Relaxed point defects in SiC (P63mc)

Each is one defect in a periodic cell, named by the atoms that it adds and removes. Nearby atoms may have rearranged, and its site needn't be the most stable one. Unless it was free, the lattice is the bulk crystal's, which may come from another functional.

One interstitial Ni atom (C72NiSi72, charge +2, atomic moments summing to 1.7 μB), loosely relaxed in r2SCAN:
145
Lattice="9.237 0 0 4.6185 7.9995 0 0 0 20.1367" pbc="T T T"
C 4.619 2.667 1.845
C 0 0 1.883
C 6.157 0 1.887
C 7.699 2.668 1.887
C 10.776 2.668 1.888
C 3.079 5.333 1.888
C 6.16 5.332 1.887
C 9.238 5.333 1.888
C 7.7 7.999 1.888
Si 3.095 1.788 2.458
Si 6.149 1.789 2.457
Si 9.24 1.776 2.48
Si 4.623 4.432 2.458
Si 7.705 4.45 2.501
Si 10.777 4.45 2.502
Si 6.158 7.115 2.48
Si 9.242 7.109 2.501
Si 12.323 7.116 2.481
C 3.141 1.816 4.354
C 6.108 1.819 4.353
C 9.245 1.787 4.413
C 4.627 4.385 4.354
C 10.785 4.45 4.404
C 7.704 4.45 4.405
C 6.169 7.116 4.41
C 9.245 7.12 4.404
C 12.323 7.118 4.412
Si 1.678 0.971 4.948
Si 7.576 0.977 4.947
Si 4.627 0.892 5.03
Si 3.083 3.567 5.03
Si 6.174 3.568 5.032
Si 4.632 6.079 4.95
Si 9.247 3.582 5.052
Si 7.723 6.222 5.051
Si 10.773 6.223 5.051
Ni 9.244 0.014 5.931
C 1.558 0.903 6.932
C 4.63 0.899 6.921
C 7.701 0.907 6.933
C 3.09 3.568 6.922
C 6.169 3.567 6.924
C 9.249 3.582 6.939
C 4.633 6.225 6.932
C 7.722 6.226 6.938
C 10.778 6.227 6.938
Si 3.105 1.798 7.578
Si 6.15 1.798 7.576
Si 9.245 1.858 7.631
Si 4.628 4.434 7.577
Si 7.705 4.453 7.582
Si 10.788 4.454 7.581
Si 6.227 7.084 7.629
Si 9.247 7.121 7.58
Si 12.268 7.087 7.629
C 3.084 1.784 9.446
C 6.167 1.783 9.445
C 4.625 4.454 9.446
C 9.245 1.788 9.474
C 7.704 4.451 9.454
C 10.785 4.45 9.453
C 6.168 7.116 9.474
C 9.244 7.12 9.453
C 12.322 7.116 9.474
Si 0.005 0.005 10.104
Si 3.091 0.007 10.102
Si 6.156 0.007 10.101
Si 1.55 2.677 10.103
Si 4.624 2.672 10.09
Si 7.696 2.676 10.102
Si 3.082 5.33 10.102
Si 6.164 5.33 10.102
Si 9.242 5.338 10.094
C 0.001 0.001 11.972
C 3.081 0.002 11.971
C 6.158 0.002 11.971
C 1.542 2.668 11.972
C 4.62 2.667 11.964
C 7.697 2.668 11.971
C 3.08 5.332 11.971
C 6.158 5.332 11.971
C 9.238 5.334 11.967
Si 1.538 0.887 12.603
Si 4.617 0.888 12.602
Si 7.695 0.887 12.603
Si 3.078 3.553 12.603
Si 6.155 3.553 12.603
Si 9.235 3.554 12.601
Si 4.616 6.219 12.603
Si 7.696 6.22 12.601
Si 10.774 6.22 12.601
C 1.534 0.883 14.48
C 4.613 0.884 14.48
C 7.692 0.883 14.48
C 3.074 3.549 14.48
C 6.152 3.549 14.48
C 9.232 3.549 14.479
C 4.613 6.216 14.48
C 7.691 6.216 14.478
C 10.771 6.216 14.478
Si 3.071 1.769 15.108
Si 6.15 1.769 15.108
Si 9.228 1.769 15.108
Si 4.61 4.436 15.108
Si 7.69 4.436 15.106
Si 10.768 4.437 15.107
Si 6.149 7.102 15.108
Si 9.229 7.102 15.106
Si 12.308 7.103 15.109
C 3.068 1.767 17
C 6.146 1.767 17
C 9.226 1.767 17
C 4.607 4.433 17
C 7.687 4.434 16.997
C 10.764 4.434 16.998
C 6.147 7.1 17
C 9.225 7.099 16.997
C 12.304 7.1 17.001
Si 1.531 0.881 17.613
Si 4.61 0.878 17.61
Si 7.689 0.881 17.613
Si 3.068 3.548 17.611
Si 6.152 3.549 17.61
Si 9.228 3.548 17.613
Si 4.61 6.213 17.613
Si 7.689 6.213 17.613
Si 10.767 6.213 17.613
C 1.533 0.883 19.509
C 4.612 0.879 19.504
C 7.691 0.883 19.508
C 3.07 3.551 19.504
C 6.155 3.551 19.504
C 9.231 3.55 19.508
C 4.612 6.215 19.509
C 7.693 6.215 19.508
C 10.769 6.215 19.508
Si 4.615 2.663 20.096
Si 7.697 2.664 20.116
Si 10.771 2.664 20.117
Si 6.157 5.331 20.116
Si 9.234 5.33 20.123
Si 12.311 5.331 20.116
Si 7.694 7.993 20.117
Si 10.774 7.994 20.116
Si 13.852 7.996 20.114

One interstitial Ni atom (C72NiSi72, charge +4), loosely relaxed in r2SCAN:
145
Lattice="9.237 0 0 4.6185 7.9995 0 0 0 20.1367" pbc="T T T"
C 4.674 2.699 1.842
C 7.64 2.705 1.846
C 6.162 5.261 1.847
C 0.033 0.02 1.912
C 3.085 0 1.882
C 6.17 0.009 1.89
C 10.778 2.694 1.869
C 3.095 5.344 1.889
C 9.234 5.337 1.885
Si 3.215 1.87 2.407
Si 9.105 1.901 2.441
Si 6.159 1.778 2.509
Si 4.617 4.446 2.513
Si 7.713 4.452 2.52
Si 10.783 4.482 2.527
Si 6.187 6.927 2.459
Si 9.264 7.103 2.533
Si 12.314 7.11 2.552
Ni 1.537 0.887 3.177
C 3.053 1.762 4.37
C 6.15 1.781 4.389
C 9.234 1.784 4.402
C 4.617 4.428 4.391
C 7.695 4.435 4.397
C 10.772 4.456 4.403
C 6.163 7.08 4.417
C 9.243 7.097 4.407
C 12.318 7.107 4.419
Si 4.629 0.859 5.042
Si 3.06 3.575 5.042
Si 6.16 3.554 5.047
Si 7.681 0.873 5.055
Si 9.248 3.58 5.056
Si 4.6 6.204 5.06
Si 7.724 6.206 5.061
Si 10.782 6.225 5.061
Si 1.52 0.861 5.259
C 4.622 0.896 6.922
C 7.712 0.898 6.932
C 3.087 3.553 6.923
C 6.17 3.562 6.925
C 9.251 3.56 6.936
C 4.632 6.226 6.937
C 7.711 6.227 6.939
C 10.791 6.23 6.936
C 1.548 0.89 7.035
Si 3.112 1.796 7.599
Si 6.166 1.789 7.561
Si 9.222 1.801 7.603
Si 4.633 4.443 7.562
Si 7.704 4.445 7.568
Si 10.787 4.452 7.57
Si 6.172 7.08 7.604
Si 9.25 7.114 7.57
Si 12.326 7.115 7.572
C 6.167 1.783 9.439
C 4.629 4.446 9.44
C 7.707 4.447 9.444
C 10.789 4.449 9.445
C 9.249 7.117 9.445
C 12.329 7.117 9.446
C 3.095 1.785 9.458
C 9.242 1.786 9.462
C 6.17 7.107 9.464
Si 0.011 0.004 10.082
Si 3.095 0.004 10.082
Si 6.171 0.006 10.074
Si 1.552 2.676 10.081
Si 4.635 2.674 10.083
Si 7.704 2.674 10.084
Si 3.092 5.339 10.074
Si 6.17 5.332 10.085
Si 9.25 5.339 10.074
C 6.16 0 11.955
C 1.541 2.666 11.959
C 4.622 2.666 11.961
C 7.695 2.666 11.962
C 3.081 5.332 11.955
C 6.159 5.327 11.962
C 9.238 5.331 11.955
C 4.62 7.998 11.96
C 7.7 7.998 11.959
Si 1.546 0.892 12.589
Si 4.626 0.891 12.59
Si 7.704 0.89 12.59
Si 3.085 3.559 12.589
Si 6.163 3.557 12.598
Si 9.243 3.558 12.589
Si 4.624 6.225 12.59
Si 7.704 6.225 12.589
Si 10.783 6.225 12.586
C 1.53 0.881 14.47
C 4.609 0.879 14.471
C 7.688 0.879 14.471
C 3.069 3.547 14.47
C 6.147 3.546 14.479
C 9.227 3.546 14.47
C 4.608 6.213 14.471
C 7.687 6.213 14.47
C 10.767 6.213 14.469
Si 3.074 1.773 15.102
Si 6.153 1.768 15.106
Si 9.231 1.773 15.103
Si 4.609 4.442 15.105
Si 7.694 4.441 15.103
Si 10.77 4.44 15.104
Si 6.152 7.107 15.103
Si 9.232 7.105 15.104
Si 12.309 7.106 15.106
C 3.069 1.768 16.994
C 6.146 1.763 16.996
C 9.223 1.766 16.995
C 4.603 4.437 16.994
C 7.684 4.434 16.992
C 10.762 4.434 16.994
C 6.144 7.1 16.995
C 9.224 7.098 16.995
C 12.301 7.098 16.999
Si 1.529 0.88 17.599
Si 4.607 0.875 17.607
Si 7.688 0.874 17.611
Si 3.064 3.547 17.605
Si 6.144 3.544 17.59
Si 9.225 3.546 17.604
Si 4.605 6.215 17.611
Si 7.686 6.212 17.606
Si 10.763 6.209 17.617
C 1.544 0.894 19.496
C 4.62 0.885 19.509
C 7.698 0.886 19.519
C 3.079 3.56 19.505
C 6.153 3.552 19.471
C 9.227 3.556 19.504
C 4.618 6.223 19.518
C 7.692 6.215 19.508
C 10.773 6.218 19.512
Si 0.02 0.012 20.102
Si 3.076 0 20.092
Si 4.628 2.673 20.077
Si 7.683 2.675 20.082
Si 10.774 2.673 20.088
Si 6.158 5.315 20.085
Si 9.238 5.335 20.123
Si 12.313 5.339 20.127
Si 10.778 7.992 20.127

One interstitial Ni atom (C72NiSi72), loosely relaxed in r2SCAN:
145
Lattice="9.237 0 0 4.6185 7.9995 0 0 0 20.1367" pbc="T T T"
Si 3.079 5.331 0.005
Si 9.238 5.332 0.004
Si 10.775 7.997 0.005
Ni 1.553 0.9 1.248
C 6.165 0.001 1.894
C 4.632 2.674 1.885
C 7.688 2.677 1.886
C 10.77 2.76 1.926
C 3.083 5.339 1.894
C 6.162 5.318 1.886
C 9.245 5.338 1.893
C 7.771 7.945 1.926
C 13.795 7.96 1.931
Si 6.164 1.779 2.516
Si 4.622 4.451 2.517
Si 7.71 4.453 2.516
Si 10.786 4.472 2.53
Si 9.263 7.108 2.53
Si 12.312 7.11 2.53
Si 3.134 1.812 2.565
Si 9.193 1.818 2.564
Si 6.169 7.053 2.564
C 3.095 1.79 4.431
C 6.17 1.786 4.407
C 9.245 1.79 4.429
C 4.63 4.455 4.407
C 7.711 4.455 4.406
C 10.79 4.462 4.419
C 6.17 7.114 4.43
C 9.257 7.118 4.419
C 12.324 7.118 4.42
Si 1.554 0.9 5.041
Si 4.639 0.896 5.048
Si 7.708 0.897 5.048
Si 3.092 3.575 5.048
Si 6.173 3.568 5.038
Si 9.255 3.575 5.047
Si 4.628 6.232 5.049
Si 7.72 6.233 5.047
Si 10.793 6.235 5.054
C 1.558 0.904 6.933
C 4.638 0.903 6.938
C 7.714 0.903 6.939
C 3.097 3.573 6.938
C 6.176 3.57 6.933
C 9.255 3.573 6.937
C 4.635 6.236 6.939
C 7.718 6.236 6.937
C 10.795 6.237 6.943
Si 3.095 1.791 7.557
Si 6.173 1.79 7.56
Si 9.252 1.791 7.556
Si 4.634 4.456 7.561
Si 7.713 4.457 7.56
Si 10.792 4.458 7.562
Si 6.174 7.123 7.557
Si 9.254 7.122 7.562
Si 12.33 7.123 7.564
C 3.091 1.788 9.443
C 6.171 1.789 9.445
C 9.25 1.788 9.442
C 4.632 4.455 9.446
C 7.709 4.454 9.445
C 10.789 4.454 9.446
C 6.171 7.121 9.443
C 9.249 7.121 9.446
C 12.33 7.122 9.447
Si 0.011 0.009 10.07
Si 3.089 0.008 10.069
Si 6.167 0.007 10.069
Si 1.549 2.674 10.069
Si 4.627 2.674 10.069
Si 7.708 2.674 10.069
Si 3.088 5.341 10.07
Si 6.168 5.341 10.07
Si 9.247 5.34 10.069
C 0.006 0.004 11.955
C 3.083 0.004 11.955
C 6.164 0.003 11.954
C 1.545 2.67 11.955
C 4.623 2.67 11.955
C 7.704 2.67 11.955
C 3.084 5.337 11.955
C 6.163 5.337 11.956
C 9.243 5.336 11.955
Si 1.542 0.89 12.58
Si 4.621 0.888 12.577
Si 7.699 0.889 12.579
Si 3.08 3.557 12.578
Si 6.16 3.555 12.577
Si 9.24 3.556 12.579
Si 4.62 6.223 12.579
Si 7.701 6.222 12.579
Si 10.778 6.222 12.58
C 1.538 0.886 14.465
C 4.618 0.884 14.462
C 7.694 0.885 14.463
C 3.077 3.554 14.462
C 6.156 3.552 14.461
C 9.235 3.553 14.464
C 4.615 6.218 14.464
C 7.696 6.218 14.463
C 10.775 6.219 14.467
Si 3.078 1.774 15.089
Si 6.153 1.773 15.093
Si 9.229 1.773 15.09
Si 4.615 4.437 15.093
Si 7.691 4.437 15.092
Si 10.772 4.439 15.096
Si 6.153 7.101 15.09
Si 9.232 7.105 15.096
Si 12.311 7.105 15.097
C 3.076 1.771 16.976
C 6.149 1.771 16.984
C 9.223 1.77 16.976
C 4.612 4.433 16.983
C 7.686 4.433 16.983
C 10.768 4.435 16.991
C 6.149 7.095 16.976
C 9.228 7.101 16.991
C 12.308 7.101 16.992
Si 1.534 0.882 17.581
Si 4.615 0.886 17.605
Si 7.689 0.886 17.607
Si 3.078 3.549 17.606
Si 6.152 3.548 17.615
Si 9.226 3.549 17.605
Si 4.615 6.21 17.607
Si 7.689 6.21 17.605
Si 10.771 6.215 17.619
C 1.535 0.883 19.401
C 4.628 0.889 19.496
C 7.681 0.89 19.498
C 6.153 3.549 19.506
C 3.087 3.56 19.495
C 9.218 3.562 19.494
C 4.614 6.202 19.497
C 7.696 6.198 19.494
C 10.774 6.217 19.51
Si 4.615 2.663 20.133
Si 7.696 2.665 20.134
Si 10.772 2.726 20.086
Si 6.157 5.329 20.134
Si 7.748 7.963 20.086
Si 13.807 7.969 20.087

One interstitial Ni atom (C72NiSi72, charge +1, atomic moments summing to 0.8 μB), loosely relaxed in r2SCAN:
145
Lattice="9.237 0 0 4.6185 7.9995 0 0 0 20.1367" pbc="T T T"
C 1.54 2.665 1.885
C 4.618 2.664 1.882
C 7.696 2.665 1.882
C 3.079 5.331 1.884
C 6.158 5.33 1.881
C 9.237 5.331 1.884
C 4.618 7.997 1.884
C 7.698 7.997 1.885
C 10.776 7.998 1.883
Si 3.083 1.779 2.501
Si 6.16 1.78 2.5
Si 9.238 1.78 2.499
Si 4.623 4.444 2.5
Si 7.7 4.444 2.5
Si 10.78 4.446 2.502
Si 6.161 7.109 2.499
Si 9.241 7.111 2.502
Si 12.318 7.111 2.5
C 3.087 1.783 4.394
C 6.164 1.784 4.391
C 9.239 1.784 4.39
C 4.627 4.447 4.391
C 7.703 4.448 4.391
C 10.784 4.451 4.394
C 6.164 7.11 4.39
C 9.247 7.115 4.393
C 12.32 7.114 4.391
Si 1.545 0.893 4.994
Si 4.632 0.894 5.011
Si 7.701 0.893 5.008
Si 3.089 3.567 5.011
Si 6.168 3.563 5.02
Si 9.247 3.568 5.009
Si 4.622 6.225 5.008
Si 7.713 6.226 5.008
Si 10.787 6.229 5.022
C 1.538 0.886 6.863
C 4.645 0.892 6.912
C 7.692 0.893 6.908
C 3.093 3.582 6.912
C 6.172 3.566 6.925
C 9.248 3.586 6.909
C 4.616 6.219 6.907
C 7.728 6.22 6.908
C 10.79 6.233 6.926
Si 3.157 1.826 7.499
Si 6.169 1.789 7.549
Si 9.181 1.827 7.484
Si 4.632 4.452 7.549
Si 7.707 4.452 7.549
Si 10.787 4.455 7.544
Si 6.171 7.041 7.482
Si 9.25 7.117 7.544
Si 12.325 7.118 7.543
Ni 1.565 0.913 8.886
C 6.172 1.784 9.443
C 9.168 1.819 9.439
C 4.63 4.456 9.444
C 7.71 4.454 9.443
C 10.785 4.467 9.439
C 6.16 7.035 9.434
C 9.26 7.109 9.439
C 12.308 7.107 9.439
C 3.166 1.828 9.468
Si 6.168 0.009 10.081
Si 4.658 2.694 10.102
Si 7.691 2.695 10.094
Si 10.805 2.761 10.146
Si 3.091 5.338 10.081
Si 6.176 5.316 10.091
Si 9.241 5.337 10.082
Si 7.791 7.98 10.144
Si 13.794 7.968 10.139
C 6.161 0.002 11.964
C 4.627 2.671 11.976
C 7.696 2.672 11.973
C 10.778 2.674 11.99
C 3.083 5.334 11.964
C 6.162 5.329 11.972
C 9.24 5.334 11.964
C 4.617 7.998 11.99
C 7.705 7.996 11.99
Si 1.538 0.886 12.604
Si 4.628 0.892 12.611
Si 7.69 0.893 12.609
Si 3.088 3.561 12.612
Si 6.159 3.555 12.616
Si 9.228 3.56 12.612
Si 4.62 6.21 12.609
Si 7.698 6.209 12.611
Si 10.777 6.221 12.598
C 1.535 0.883 14.479
C 4.615 0.883 14.485
C 7.69 0.884 14.483
C 3.075 3.551 14.486
C 6.154 3.55 14.49
C 9.23 3.551 14.486
C 4.613 6.213 14.483
C 7.693 6.213 14.485
C 10.772 6.216 14.477
Si 3.071 1.769 15.117
Si 6.15 1.77 15.122
Si 9.228 1.769 15.116
Si 4.612 4.435 15.122
Si 7.689 4.435 15.124
Si 10.768 4.437 15.117
Si 6.15 7.101 15.116
Si 9.23 7.101 15.116
Si 12.308 7.102 15.115
C 3.067 1.765 17.002
C 6.146 1.765 17.006
C 9.225 1.765 17.002
C 4.606 4.431 17.006
C 7.686 4.432 17.007
C 10.765 4.432 17.003
C 6.146 7.098 17.002
C 9.226 7.098 17.002
C 12.303 7.098 17.001
Si 1.53 0.879 17.627
Si 4.609 0.878 17.627
Si 7.688 0.878 17.626
Si 3.069 3.545 17.627
Si 6.149 3.545 17.629
Si 9.229 3.545 17.628
Si 4.609 6.212 17.627
Si 7.689 6.212 17.627
Si 10.767 6.212 17.627
C 1.532 0.88 19.511
C 4.611 0.88 19.51
C 7.69 0.88 19.51
C 3.071 3.546 19.51
C 6.15 3.547 19.51
C 9.23 3.546 19.511
C 4.611 6.214 19.51
C 7.69 6.213 19.511
C 10.769 6.213 19.511
Si 4.614 2.661 20.131
Si 7.693 2.66 20.131
Si 10.772 2.66 20.133
Si 3.075 5.327 20.132
Si 6.153 5.327 20.131
Si 9.233 5.327 20.133
Si 7.693 7.993 20.133
Si 10.772 7.994 20.132
Si 13.851 7.993 20.133
